Relaxed structures from a DFT study of N on O's site next to interstitial H in Y2O3 (Ia-3)

They can include metastable forms and reference structures, such as a clean host or a free molecule. Learned potentials proposed many of the starting structures, and made any amorphous part.

A periodic cell (HNO95Y64, charge +3, net moment 1 μB), relaxed in HSE06:
161
Lattice="0 -10.5872 -10.5872 10.5872 0 10.5872 -10.5872 -10.5872 0" pbc="T T T"
O -1.619 -11.868 -9.44
O -4.139 -14.328 -9.329
O -6.588 -17.013 -9.007
Y -7.987 -18.466 -7.94
Y -4.954 -15.891 -7.928
Y -2.656 -13.246 -7.939
Y -0.367 -10.595 -7.945
O -6.557 -14.736 -6.892
O -4.018 -11.756 -6.892
O 1.259 -9.42 -6.916
O -6.52 -19.528 -6.561
O -4.114 -17.514 -6.569
O -1.165 -12.197 -6.565
O -8.998 -17.141 -6.454
O -3.693 -14.626 -6.456
O -1.628 -9.309 -6.452
Y -0.005 -7.956 -5.654
Y -5.291 -13.239 -5.632
Y -2.651 -16.215 -5.27
Y -7.937 -15.53 -5.288
Y -2.653 -10.937 -5.283
Y 2.601 -10.2 -5.257
Y -0.009 -13.233 -4.95
Y -5.3 -18.512 -4.947
O -3.672 -19.887 -4.145
O -6.902 -17.146 -4.133
O -1.608 -14.608 -4.132
O 1.61 -11.856 -4.14
O -3.691 -9.317 -4.084
O -1.154 -17.481 -4.02
O -6.463 -14.277 -4.016
O -4.143 -12.19 -4.004
O 1.147 -8.973 -4.026
O -1.178 -6.918 -4.009
O -4.029 -17.03 -3.689
O -9.349 -14.719 -3.692
O 1.269 -14.727 -3.693
O -1.268 -11.751 -3.68
O 4.022 -9.419 -3.696
Y 0.356 -10.59 -2.656
Y 5.642 -10.57 -2.668
Y -2.647 -18.513 -2.641
Y -5.643 -15.878 -2.642
Y -0.346 -15.881 -2.648
Y -7.941 -13.244 -2.648
Y -2.646 -13.246 -2.648
Y 2.619 -13.228 -2.622
Y -4.949 -10.606 -2.624
Y -2.658 -7.957 -2.601
Y 2.648 -7.929 -2.644
Y -0.346 -5.3 -2.641
O -1.271 -20.012 -1.611
O 1.266 -17.038 -1.606
O -4.03 -14.726 -1.567
O -6.562 -11.761 -1.591
O 4.036 -11.749 -1.63
O -1.261 -9.448 -1.606
O 1.252 -6.443 -1.611
O -1.15 -14.282 -1.269
O -9.437 -12.193 -1.269
O 1.176 -12.178 -1.28
O 6.442 -8.991 -1.286
O 4.121 -6.896 -1.27
O -1.18 -3.694 -1.303
O -1.611 -17.148 -1.152
O 3.686 -14.607 -1.165
O 6.897 -11.859 -1.215
O 1.604 -9.31 -1.162
O -1.601 -6.574 -1.154
O -6.902 -14.611 -1.147
O -3.677 -11.877 -1.134
O -4.11 -9.031 -1.117
Y 5.295 -13.234 -0.352
Y -0.011 -18.526 -0.346
Y -5.305 -13.242 -0.331
Y 0.014 -7.938 -0.34
Y -2.542 -10.302 -0.068
Y 2.609 -16.194 -0.008
Y -2.641 -15.546 -0.016
Y -7.974 -10.95 -0.038
Y 2.674 -10.917 -0.004
Y 7.938 -10.246 -0.014
Y 2.638 -5.643 -0.016
Y -2.655 -4.97 -0.004
Y 0.073 -13.247 0.303
Y 5.293 -7.954 0.324
Y -5.39 -7.839 0.265
Y -0.025 -2.651 0.335
O -1.498 -11.865 1.092
O -6.859 -9.279 1.112
O 1.614 -14.607 1.167
O 3.7 -9.308 1.158
O -3.699 -6.688 1.161
O 6.88 -6.554 1.156
O 1.593 -4.031 1.155
O 1.134 -17.461 1.27
O -6.512 -12.209 1.274
O 4.159 -12.187 1.261
O -1.196 -8.989 1.27
O 9.414 -8.981 1.267
O 1.161 -6.91 1.271
O -4.125 -14.249 1.354
O -1.258 -14.702 1.595
O 1.302 -11.735 1.6
O 6.568 -9.422 1.595
O 4.026 -6.434 1.601
O -1.279 -4.158 1.582
O 1.264 -1.167 1.611
O -3.793 -10.037 2.125
Y -2.511 -13.186 2.492
Y 2.673 -13.227 2.647
Y -5.94 -10.564 2.647
Y -0.301 -10.57 2.645
Y 4.965 -10.591 2.648
Y 2.657 -7.955 2.647
Y 7.938 -7.946 2.625
Y 0.347 -5.298 2.631
Y 5.589 -5.333 2.591
Y 2.596 -2.689 2.621
Y 0.345 -15.865 2.662
Y -2.548 -7.878 2.72
N -3.732 -11.05 3.045
O 1.298 -9.43 3.694
O 9.31 -6.454 3.695
O -1.259 -6.444 3.696
O 4.075 -4.124 3.729
O 1.167 -14.261 4.021
O -1.174 -12.196 4.019
O 4.16 -8.976 4.029
O 6.443 -6.797 4.038
O 1.164 -3.706 4.02
O 3.702 -11.859 4.136
O 1.618 -6.561 4.125
O -1.522 -9.28 4.164
O 3.681 -1.265 4.161
O 7.05 -3.711 4.329
Y 0.051 -7.92 4.981
H 7.681 -3.433 5.031
Y 5.105 -2.641 5.064
Y -2.53 -10.845 5.342
Y 2.672 -10.252 5.298
Y 7.976 -5.771 5.348
Y 2.614 -4.976 5.302
Y 0.032 -13.227 5.629
Y 5.283 -7.949 5.657
O 8.898 -3.994 6.351
O 6.485 -1.56 6.4
O 1.611 -11.856 6.455
O 3.691 -6.559 6.458
O 1.175 -8.985 6.57
O 4.112 -3.684 6.584
O -1.259 -11.729 6.894
O 4.035 -9.422 6.922
O 6.563 -6.482 6.936
Y 0.356 -10.58 7.947
Y 2.627 -7.94 7.93
Y 4.944 -5.289 7.944
Y 7.938 -2.641 7.94
O 6.565 -4.134 8.961
O 4.129 -6.874 9.301
O 1.607 -9.312 9.433

A periodic cell (HNO95Y64), relaxed in HSE06:
161
Lattice="0 -10.5872 -10.5872 10.5872 0 10.5872 -10.5872 -10.5872 0" pbc="T T T"
O -1.593 -11.849 -9.435
O -4.128 -14.271 -9.331
O -6.557 -17.038 -8.989
Y -4.933 -15.884 -7.957
Y -2.627 -13.23 -7.961
Y -7.931 -18.515 -7.933
Y -0.339 -10.578 -7.939
O -6.55 -14.71 -6.928
O -4 -11.719 -6.935
O 1.275 -9.415 -6.899
O -6.45 -19.569 -6.56
O -4.14 -17.485 -6.564
O -1.15 -12.187 -6.568
O -3.657 -14.613 -6.495
O -8.959 -17.128 -6.436
O -1.597 -9.309 -6.449
Y -5.266 -13.215 -5.753
Y 0.01 -7.928 -5.64
Y -2.656 -16.226 -5.293
Y -7.896 -15.507 -5.277
Y -2.641 -10.928 -5.3
Y 2.646 -10.24 -5.293
Y -5.294 -18.529 -4.943
Y -0.002 -13.235 -4.949
O -3.688 -19.909 -4.136
O -6.896 -17.15 -4.119
O -1.608 -14.612 -4.137
O 1.601 -11.857 -4.138
O -3.692 -9.322 -4.138
O -1.158 -17.484 -4.025
N -6.359 -14.217 -3.983
O -4.142 -12.198 -4.044
O 1.154 -8.985 -4.025
O -1.161 -6.902 -4.024
O -4.017 -17.06 -3.679
O -9.314 -14.728 -3.685
O 1.268 -14.722 -3.689
O -1.275 -11.748 -3.691
O 4.021 -9.429 -3.688
H -5.699 -13.608 -3.482
Y -2.65 -13.237 -2.653
Y 2.646 -13.234 -2.65
Y -4.955 -10.593 -2.653
Y -2.639 -18.533 -2.648
Y -5.624 -15.942 -2.596
Y -0.348 -15.881 -2.648
Y -7.999 -13.249 -2.594
Y 0.341 -10.59 -2.649
Y 5.642 -10.585 -2.647
Y -2.651 -7.946 -2.65
Y 2.635 -7.946 -2.646
Y -0.349 -5.301 -2.649
O -1.266 -20.011 -1.599
O 1.27 -17.035 -1.603
O -4.026 -14.724 -1.599
O -6.573 -11.759 -1.602
O 4.023 -11.745 -1.612
O -1.276 -9.433 -1.606
O 1.262 -6.455 -1.6
O -1.162 -14.273 -1.273
O 1.157 -12.194 -1.275
O -4.142 -8.989 -1.275
O 6.454 -8.978 -1.269
O -1.151 -3.69 -1.272
O -1.603 -17.148 -1.157
O 3.69 -14.61 -1.161
O -9.453 -12.17 -1.247
O -3.696 -11.861 -1.168
O 6.902 -11.853 -1.159
O 1.594 -9.321 -1.16
O 4.112 -6.934 -1.247
O -1.61 -6.568 -1.164
O -6.903 -14.626 -1.11
Y 5.296 -13.232 -0.354
Y 0.004 -18.521 -0.342
Y -5.3 -13.239 -0.335
Y -0.008 -7.945 -0.346
Y 2.649 -16.225 -0.001
Y -2.641 -15.531 0.005
Y -7.941 -10.925 0.009
Y 2.645 -10.933 -0.008
Y -2.654 -10.246 -0.003
Y 7.944 -10.235 0
Y 2.638 -5.653 0.017
Y -2.645 -4.947 -0.009
Y -0.003 -13.232 0.343
Y -5.295 -7.942 0.343
Y 5.295 -7.944 0.357
Y 0 -2.646 0.355
O 1.604 -14.607 1.154
O -1.61 -11.859 1.157
O -6.899 -9.312 1.164
O 3.684 -9.317 1.158
O -3.684 -6.567 1.152
O 6.9 -6.558 1.16
O 1.599 -4.027 1.167
O 1.163 -17.48 1.278
O -4.132 -14.275 1.276
O -6.453 -12.187 1.275
O 4.137 -12.187 1.257
O -1.165 -8.986 1.269
O 9.433 -8.976 1.272
O 1.148 -6.906 1.278
O -1.264 -14.721 1.609
O 1.265 -11.741 1.595
O -4.027 -9.43 1.603
O 6.568 -9.417 1.602
O 4.022 -6.458 1.618
O -1.268 -4.138 1.598
O 1.275 -1.156 1.614
Y -2.645 -13.236 2.65
Y 2.643 -13.225 2.633
Y -0.35 -10.588 2.645
Y 4.942 -10.57 2.63
Y -2.649 -7.944 2.647
Y 7.948 -7.934 2.648
Y 5.641 -5.294 2.65
Y 2.647 -2.648 2.649
Y 0.361 -15.871 2.658
Y -5.641 -10.586 2.651
Y 2.641 -7.944 2.654
Y 0.342 -5.296 2.652
O -4.023 -11.747 3.689
O 1.267 -9.435 3.694
O -1.276 -6.454 3.691
O 9.327 -6.445 3.691
O 4.024 -4.135 3.69
O 1.178 -14.264 4.03
O -1.155 -12.194 4.024
O 4.132 -8.978 4.025
O 6.457 -6.899 4.024
O 1.157 -3.691 4.025
O 3.687 -11.836 4.095
O -1.608 -9.319 4.134
O 1.601 -6.565 4.138
O 6.899 -4.025 4.138
O 3.688 -1.27 4.138
Y -0.003 -7.942 4.948
Y 5.293 -2.647 4.948
Y -2.647 -10.937 5.294
Y 2.648 -10.252 5.298
Y 7.942 -5.64 5.295
Y 2.645 -4.947 5.293
Y 0.005 -13.233 5.64
Y 5.292 -7.941 5.639
O 1.594 -11.856 6.47
O 3.689 -6.562 6.45
O 8.986 -4.023 6.451
O 1.159 -8.98 6.564
O 4.134 -3.689 6.562
O 6.453 -1.607 6.564
O -1.271 -11.742 6.899
O 4.021 -9.428 6.898
O 6.563 -6.454 6.898
Y 0.343 -10.578 7.942
Y 2.646 -7.938 7.938
Y 4.947 -5.293 7.938
Y 7.945 -2.644 7.939
O 6.567 -4.134 8.974
O 4.136 -6.897 9.315
O 1.609 -9.31 9.431

A periodic cell (HNO95Y64, charge -2), relaxed in HSE06:
161
Lattice="0 -10.5872 -10.5872 10.5872 0 10.5872 -10.5872 -10.5872 0" pbc="T T T"
O -1.601 -11.851 -9.425
O -4.131 -14.261 -9.313
O -6.576 -17.038 -8.975
Y -7.94 -18.532 -7.941
Y -4.957 -15.876 -7.939
Y -2.642 -13.238 -7.94
Y -0.349 -10.587 -7.939
O -6.579 -14.7 -6.885
O -3.991 -11.74 -6.907
O 1.266 -9.435 -6.9
O -6.457 -19.574 -6.559
O -4.16 -17.465 -6.556
O -1.151 -12.191 -6.561
O -3.68 -14.608 -6.458
O -1.605 -9.32 -6.45
O -8.976 -17.183 -6.447
Y -5.284 -13.241 -5.64
Y -0.002 -7.941 -5.641
Y -2.647 -16.233 -5.302
Y -7.937 -15.547 -5.297
Y -2.647 -10.935 -5.293
Y 2.644 -10.24 -5.294
Y -5.284 -18.537 -4.946
Y -0.002 -13.233 -4.944
O -3.74 -19.917 -4.085
O -6.892 -17.161 -4.134
O -1.613 -14.601 -4.138
O 1.604 -11.857 -4.14
O -3.688 -9.317 -4.139
O -1.165 -17.456 -4.004
O -6.439 -14.284 -4.013
O -4.127 -12.188 -4.02
O 1.152 -8.982 -4.029
O -1.158 -6.898 -4.027
O -4.024 -17.048 -3.682
O -9.302 -14.709 -3.689
O 1.262 -14.72 -3.69
O -1.268 -11.743 -3.691
O 4.005 -9.44 -3.682
Y -2.639 -18.543 -2.666
Y -0.345 -5.269 -2.667
Y -5.635 -15.887 -2.648
Y -0.352 -15.88 -2.645
Y -7.937 -13.242 -2.624
Y -2.647 -13.228 -2.643
Y 2.644 -13.235 -2.646
Y -4.955 -10.581 -2.649
Y 0.346 -10.585 -2.648
Y 5.636 -10.596 -2.639
Y -2.649 -7.937 -2.645
Y 2.642 -7.939 -2.65
O -1.269 -20.012 -1.592
O 1.267 -17.034 -1.601
O -4.02 -14.721 -1.614
O 4.017 -11.759 -1.602
O -6.553 -11.745 -1.585
O -1.271 -9.428 -1.621
O 1.274 -6.442 -1.622
O -1.166 -14.276 -1.273
O 1.146 -12.2 -1.302
O -4.135 -8.977 -1.275
O 6.459 -8.981 -1.258
O 4.135 -6.906 -1.277
O -1.155 -3.683 -1.272
O -1.609 -17.154 -1.154
O 3.682 -14.61 -1.155
O -9.42 -12.195 -1.232
O -3.683 -11.857 -1.157
O 1.602 -9.312 -1.17
O -1.605 -6.557 -1.168
O -6.878 -14.62 -1.145
O 6.896 -11.857 -1.143
Y 0.001 -18.525 -0.35
Y -5.287 -13.232 -0.346
Y 5.281 -13.23 -0.328
Y -0.007 -7.943 -0.341
Y 2.64 -16.214 0.014
Y -2.648 -15.537 -0.001
Y -7.938 -10.933 0.006
Y 2.645 -10.929 -0.001
Y -2.625 -10.239 0.028
Y 7.941 -10.237 -0.001
Y 2.645 -5.638 -0.008
Y -2.653 -4.949 0
Y -0.005 -13.222 0.348
Y 5.298 -7.939 0.343
Y -0.002 -2.645 0.35
Y -5.282 -7.933 0.352
O 3.705 -9.306 1.143
O -3.715 -6.542 1.142
O 1.589 -14.598 1.182
O -1.618 -11.872 1.173
O -6.905 -9.315 1.161
O -1.152 -8.984 1.241
O 1.163 -6.876 1.25
O 6.908 -6.569 1.163
O 1.611 -4.013 1.151
O 1.16 -17.494 1.268
O -4.16 -14.301 1.257
O -6.452 -12.193 1.273
O 4.116 -12.18 1.289
O 9.435 -8.977 1.275
O 1.26 -11.733 1.5
O -1.284 -14.738 1.597
O -4.038 -9.434 1.589
O 6.575 -9.426 1.605
O 4.038 -6.429 1.577
O -1.268 -4.126 1.595
O 1.271 -1.153 1.617
Y 0.34 -15.887 2.642
Y -2.676 -13.233 2.642
Y -5.639 -10.585 2.648
Y 4.959 -10.587 2.647
Y 2.656 -7.911 2.647
Y 0.352 -5.29 2.646
Y 5.636 -5.298 2.649
Y 2.647 -2.644 2.648
Y -2.599 -7.998 2.694
Y 7.937 -7.94 2.652
Y 2.53 -13.119 2.757
Y -0.31 -10.63 2.784
O 1.3 -9.303 3.635
O -4.079 -11.769 3.681
O 9.311 -6.461 3.691
O -1.271 -6.395 3.685
O 4.016 -4.135 3.686
O 1.14 -14.385 4.043
O -1.296 -12.299 4.048
O 4.136 -8.981 4.011
O 6.447 -6.91 4.023
O 1.156 -3.666 4.023
H 1.2 -11.794 4.101
O 1.631 -6.509 4.102
O 6.869 -4.042 4.137
O 3.669 -1.271 4.139
O 3.795 -11.839 4.158
N -1.596 -9.324 4.171
Y -0.028 -7.949 4.939
Y 5.289 -2.646 4.952
Y 2.554 -10.303 5.215
Y -2.643 -10.918 5.273
Y 7.941 -5.629 5.298
Y 2.64 -4.943 5.29
Y 0.071 -13.143 5.575
Y 5.271 -7.96 5.638
O 8.986 -4.021 6.446
O 3.683 -6.564 6.451
O 1.66 -11.843 6.585
O 1.156 -8.992 6.565
O 4.125 -3.697 6.568
O 6.417 -1.63 6.592
O -1.253 -11.745 6.914
O 4.02 -9.435 6.895
O 6.558 -6.451 6.898
Y 0.355 -10.59 7.947
Y 2.646 -7.959 7.922
Y 4.943 -5.296 7.945
Y 7.951 -2.645 7.918
O 6.557 -4.135 8.987
O 4.129 -6.896 9.32
O 1.608 -9.314 9.438

A periodic cell (HNO95Y64, charge +3, net moment 1 μB), relaxed in DD-r2SCAN (26.7% exact exchange):
161
Lattice="0 -10.5661 -10.5661 10.5661 0 10.5661 -10.5661 -10.5661 0" pbc="T T T"
O -1.615 -11.844 -9.42
O -4.13 -14.298 -9.31
O -6.572 -16.982 -8.986
Y -7.972 -18.429 -7.923
Y -4.944 -15.86 -7.911
Y -2.65 -13.22 -7.922
Y -0.364 -10.573 -7.928
O -6.543 -14.707 -6.878
O -4.009 -11.732 -6.878
O 1.259 -9.402 -6.901
O -4.105 -17.48 -6.556
O -1.162 -12.173 -6.55
O -6.504 -19.489 -6.547
O -8.981 -17.106 -6.439
O -3.684 -14.597 -6.442
O -1.624 -9.29 -6.438
Y -5.279 -13.213 -5.618
Y -0.005 -7.939 -5.638
Y -2.644 -16.183 -5.26
Y -7.921 -15.5 -5.277
Y -2.647 -10.913 -5.271
Y 2.597 -10.182 -5.246
Y -5.289 -18.474 -4.937
Y -0.008 -13.208 -4.941
O -3.665 -19.848 -4.136
O -6.888 -17.111 -4.124
O -1.604 -14.58 -4.122
O 1.61 -11.834 -4.132
O -3.683 -9.299 -4.076
O -1.152 -17.448 -4.011
O -6.449 -14.248 -4.007
O -4.133 -12.166 -3.995
O 1.146 -8.955 -4.017
O -1.174 -6.905 -4
O -4.021 -16.996 -3.681
O -9.329 -14.689 -3.683
O 1.267 -14.699 -3.684
O -1.265 -11.728 -3.671
O 4.015 -9.401 -3.689
Y 5.629 -10.55 -2.662
Y -2.642 -18.476 -2.635
Y -5.63 -15.846 -2.635
Y -0.344 -15.85 -2.642
Y -7.925 -13.217 -2.641
Y -2.641 -13.22 -2.641
Y 2.614 -13.203 -2.616
Y -4.941 -10.585 -2.618
Y 0.354 -10.568 -2.649
Y -2.651 -7.943 -2.595
Y 2.642 -7.913 -2.637
Y -0.344 -5.29 -2.635
O -1.269 -19.973 -1.608
O 1.264 -17.005 -1.602
O -4.022 -14.696 -1.564
O -6.549 -11.737 -1.587
O 4.029 -11.727 -1.627
O -1.257 -9.427 -1.602
O 1.251 -6.431 -1.607
O -1.147 -14.253 -1.265
O -9.418 -12.169 -1.266
O 1.175 -12.153 -1.276
O 6.429 -8.973 -1.282
O 4.114 -6.882 -1.266
O -1.177 -3.686 -1.297
O 3.68 -14.579 -1.16
O 6.884 -11.835 -1.212
O 1.603 -9.292 -1.158
O -1.598 -6.56 -1.151
O -1.608 -17.114 -1.149
O -6.888 -14.582 -1.143
O -3.67 -11.854 -1.13
O -4.103 -9.012 -1.118
Y -0.011 -18.489 -0.342
Y -5.294 -13.215 -0.329
Y 5.286 -13.209 -0.348
Y 0.014 -7.923 -0.337
Y -2.54 -10.283 -0.063
Y 2.606 -16.163 -0.007
Y -2.635 -15.517 -0.015
Y -7.958 -10.926 -0.036
Y 2.669 -10.894 -0.003
Y 7.922 -10.227 -0.012
Y 2.633 -5.63 -0.014
Y -2.649 -4.962 -0.003
Y 0.075 -13.222 0.301
Y 5.282 -7.936 0.324
Y -5.374 -7.829 0.267
Y -0.024 -2.646 0.334
O -1.492 -11.842 1.089
O -6.851 -9.261 1.113
O 1.613 -14.58 1.167
O 3.693 -9.289 1.157
O -3.69 -6.674 1.159
O 6.867 -6.539 1.156
O 1.591 -4.022 1.154
O 1.132 -17.427 1.268
O -6.495 -12.182 1.274
O 4.151 -12.162 1.259
O -1.191 -8.972 1.269
O 9.396 -8.962 1.266
O 1.159 -6.896 1.27
O -4.116 -14.218 1.351
O -1.255 -14.673 1.592
O 1.299 -11.713 1.598
O 6.555 -9.402 1.593
O 4.019 -6.42 1.601
O -1.275 -4.15 1.581
O 1.264 -1.164 1.609
O -3.791 -9.995 2.095
Y -2.506 -13.159 2.484
Y 2.668 -13.201 2.643
Y -0.3 -10.551 2.641
Y 4.957 -10.569 2.644
Y -5.926 -10.538 2.64
Y 2.653 -7.938 2.642
Y 7.922 -7.929 2.622
Y 0.345 -5.288 2.628
Y 5.58 -5.318 2.591
Y 2.593 -2.683 2.618
Y 0.343 -15.833 2.658
Y -2.546 -7.868 2.712
N -3.706 -11.008 3.017
O 1.295 -9.411 3.687
O -1.256 -6.433 3.69
O 9.291 -6.439 3.689
O 4.067 -4.114 3.722
O 1.164 -14.231 4.014
O -1.182 -12.177 4.015
O 4.152 -8.958 4.022
O 6.431 -6.785 4.031
O 1.164 -3.697 4.014
O 3.695 -11.836 4.129
O 1.617 -6.548 4.117
O -1.52 -9.264 4.155
O 3.678 -1.26 4.152
O 7.031 -3.711 4.312
Y 0.05 -7.904 4.972
H 7.656 -3.419 5.005
Y 5.095 -2.637 5.056
Y -2.524 -10.821 5.334
Y 2.667 -10.233 5.289
Y 7.96 -5.755 5.338
Y 2.609 -4.969 5.293
Y 0.031 -13.202 5.619
Y 5.274 -7.933 5.644
O 8.884 -3.989 6.342
O 1.608 -11.833 6.443
O 3.684 -6.546 6.447
O 6.477 -1.56 6.384
O 1.173 -8.968 6.558
O 4.104 -3.678 6.573
O -1.256 -11.706 6.882
O 4.028 -9.404 6.909
O 6.55 -6.467 6.923
Y 0.354 -10.558 7.932
Y 2.623 -7.925 7.917
Y 4.937 -5.28 7.931
Y 7.924 -2.636 7.925
O 6.553 -4.126 8.944
O 4.122 -6.863 9.286
O 1.604 -9.294 9.415

A periodic cell (HNO95Y64), relaxed in DD-r2SCAN (26.7% exact exchange):
161
Lattice="0 -10.5661 -10.5661 10.5661 0 10.5661 -10.5661 -10.5661 0" pbc="T T T"
O -1.591 -11.825 -9.416
O -4.12 -14.243 -9.311
O -6.545 -17.004 -8.97
Y -7.916 -18.478 -7.916
Y -4.926 -15.853 -7.941
Y -2.622 -13.203 -7.945
Y -0.337 -10.557 -7.923
O -6.537 -14.681 -6.913
O -3.991 -11.695 -6.921
O 1.272 -9.396 -6.885
O -1.148 -12.163 -6.554
O -6.438 -19.53 -6.546
O -4.133 -17.45 -6.55
O -3.65 -14.584 -6.481
O -8.942 -17.094 -6.423
O -1.594 -9.29 -6.436
Y -5.254 -13.187 -5.738
Y 0.01 -7.913 -5.626
Y -2.651 -16.192 -5.282
Y -7.882 -15.479 -5.266
Y -2.636 -10.904 -5.288
Y 2.64 -10.222 -5.282
Y -5.284 -18.493 -4.934
Y -0.002 -13.209 -4.94
O -3.681 -19.87 -4.127
O -6.884 -17.118 -4.109
O -1.605 -14.584 -4.128
O 1.598 -11.834 -4.129
O -3.685 -9.303 -4.129
O -1.156 -17.45 -4.016
N -6.345 -14.189 -3.973
O -4.132 -12.172 -4.037
O 1.15 -8.968 -4.016
O -1.16 -6.889 -4.016
O -4.01 -17.027 -3.67
O -9.297 -14.7 -3.678
O 1.265 -14.694 -3.681
O -1.273 -11.725 -3.683
O 4.012 -9.411 -3.68
H -5.694 -13.585 -3.467
Y -2.634 -18.497 -2.642
Y -5.612 -15.912 -2.589
Y -0.346 -15.849 -2.642
Y -7.985 -13.224 -2.587
Y -2.645 -13.212 -2.648
Y 2.64 -13.208 -2.644
Y -4.948 -10.572 -2.648
Y 0.338 -10.57 -2.643
Y 5.628 -10.565 -2.641
Y -2.647 -7.93 -2.644
Y 2.629 -7.931 -2.64
Y -0.348 -5.291 -2.644
O -1.264 -19.971 -1.595
O 1.267 -17.001 -1.6
O -4.018 -14.695 -1.595
O -6.56 -11.736 -1.599
O 4.014 -11.722 -1.608
O -1.274 -9.415 -1.602
O 1.259 -6.443 -1.597
O -1.16 -14.245 -1.27
O 1.154 -12.171 -1.271
O -4.135 -8.972 -1.272
O 6.441 -8.96 -1.266
O -1.149 -3.683 -1.269
O -1.601 -17.114 -1.154
O 3.682 -14.581 -1.158
O -9.435 -12.146 -1.243
O -3.689 -11.838 -1.165
O 6.888 -11.83 -1.156
O 1.59 -9.304 -1.157
O 4.102 -6.922 -1.243
O -1.608 -6.555 -1.161
O -6.89 -14.598 -1.107
Y 5.285 -13.206 -0.35
Y 0.004 -18.484 -0.339
Y -5.29 -13.213 -0.332
Y -0.009 -7.93 -0.343
Y 2.643 -16.191 -0.001
Y -2.637 -15.502 0.005
Y -7.925 -10.902 0.009
Y 2.639 -10.91 -0.007
Y -2.65 -10.228 -0.002
Y 7.927 -10.216 0
Y 2.631 -5.641 0.018
Y -2.64 -4.94 -0.008
Y -0.004 -13.206 0.341
Y -5.285 -7.927 0.341
Y 5.284 -7.928 0.355
Y -0.001 -2.641 0.353
O -3.677 -6.554 1.15
O 1.6 -14.578 1.152
O -1.608 -11.836 1.156
O -6.886 -9.294 1.162
O 3.676 -9.299 1.156
O 6.885 -6.545 1.158
O 1.596 -4.02 1.165
O 1.16 -17.445 1.276
O -4.124 -14.247 1.274
O -6.441 -12.164 1.273
O 4.129 -12.163 1.256
O -1.164 -8.968 1.267
O 9.413 -8.958 1.27
O 1.144 -6.894 1.277
O -1.262 -14.692 1.606
O 1.262 -11.718 1.593
O -4.019 -9.411 1.601
O 6.555 -9.399 1.599
O 4.014 -6.446 1.616
O -1.266 -4.13 1.596
O 1.272 -1.155 1.612
Y -2.641 -13.21 2.645
Y 2.637 -13.199 2.629
Y -5.628 -10.565 2.646
Y -0.348 -10.567 2.641
Y 4.934 -10.55 2.626
Y -2.644 -7.928 2.643
Y 2.635 -7.929 2.65
Y 7.932 -7.918 2.643
Y 0.338 -5.286 2.647
Y 5.627 -5.284 2.645
Y 2.641 -2.644 2.644
Y 0.357 -15.839 2.653
O -4.016 -11.724 3.682
O 1.264 -9.417 3.687
O -1.274 -6.442 3.684
O 9.308 -6.432 3.684
O 4.015 -4.127 3.683
O 1.175 -14.236 4.023
O -1.154 -12.171 4.016
O 4.124 -8.96 4.017
O 6.444 -6.886 4.017
O 1.154 -3.683 4.018
O 3.68 -11.813 4.088
O -1.606 -9.301 4.126
O 1.597 -6.552 4.131
O 6.884 -4.017 4.131
O 3.68 -1.268 4.13
Y -0.003 -7.927 4.94
Y 5.282 -2.642 4.941
Y -2.642 -10.913 5.284
Y 2.642 -10.235 5.288
Y 7.925 -5.628 5.285
Y 2.64 -4.939 5.283
Y 0.004 -13.207 5.628
Y 5.281 -7.925 5.626
O 3.681 -6.549 6.438
O 8.967 -4.016 6.439
O 1.591 -11.834 6.458
O 4.125 -3.681 6.55
O 1.156 -8.962 6.551
O 6.439 -1.604 6.552
O -1.269 -11.719 6.886
O 4.013 -9.409 6.885
O 6.549 -6.442 6.885
Y 0.34 -10.557 7.927
Y 2.64 -7.922 7.923
Y 4.939 -5.283 7.923
Y 7.929 -2.639 7.924
O 6.553 -4.126 8.957
O 4.127 -6.884 9.297
O 1.606 -9.291 9.413
